Relaxed point defects in Ag2ZnGeTe4 (I-4)

Each is one defect in a periodic cell, named by the atoms that it adds and removes. Nearby atoms may have rearranged, and its site needn't be the most stable one. Unless it was free, the lattice is the bulk crystal's, which may come from another functional.

One Te vacancy (Ag16Ge8Te31Zn8), relaxed in r2SCAN+rVV10:
63
Lattice="-12.6388 0 0 0 -12.6388 0 18.9582 18.9582 12.0051" pbc="T T T"
Zn -3.175 -9.403 0.019
Ag -6.454 -6.253 0.03
Zn -3.245 -3.01 0.008
Te -4.606 -4.773 1.44
Te 1.702 -4.784 1.447
Te 1.68 1.559 1.448
Te -8.027 -7.91 1.536
Te -1.701 -7.85 1.536
Te -1.682 -1.559 1.53
Te -8.024 -1.548 1.473
Te -4.637 1.59 1.481
Ag -6.302 -3.175 2.945
Ge -3.187 -6.288 3.024
Ge 3.128 -6.337 2.998
Ag 0.023 -3.212 3.004
Ge -3.174 0.023 2.968
Ge 3.136 0.001 2.951
Ag 0.007 3.133 2.991
Ag -6.365 3.101 3.069
Te 4.74 -4.885 4.467
Te -1.627 -4.837 4.545
Te 1.698 -1.555 4.505
Te -4.705 -1.468 4.475
Te -1.634 1.481 4.526
Te -4.726 4.849 4.514
Te 1.525 4.888 4.531
Te 4.679 1.376 4.562
Zn -0.286 -0.425 5.607
Ag 3.473 3.457 5.733
Zn 6.377 -0.029 6.005
Zn 6.342 6.333 6.005
Ag 9.525 -3.06 6.062
Ag 9.526 3.266 6.075
Zn -0.127 6.287 6.07
Ag 3.21 9.355 6.063
Te 7.768 1.641 7.458
Te 1.42 7.9 7.493
Te 7.835 7.92 7.493
Te 4.935 10.965 7.454
Te 11.282 4.641 7.618
Te 4.858 4.828 7.583
Te 11.171 11.147 7.614
Ge 12.982 2.844 8.749
Ge 6.324 3.183 8.991
Ag 9.514 6.267 8.997
Ge 6.356 9.433 9.021
Ge 12.663 9.49 9.003
Ag 3.047 6.322 9.13
Ag 9.396 12.775 9.13
Ag 3.524 12.335 9.317
Te 7.866 4.621 10.525
Te 14.07 4.597 10.513
Te 4.718 8.056 10.527
Te 11.053 8.072 10.491
Te 7.834 10.967 10.532
Te 11.134 14.434 10.454
Te 4.689 14.46 10.509
Te 14.137 11.01 10.554
Ag 18.905 6.319 11.975
Ag 12.591 6.373 11.985
Zn 9.468 9.528 11.999
Ag 18.853 12.695 11.956
Zn 9.516 15.782 11.965
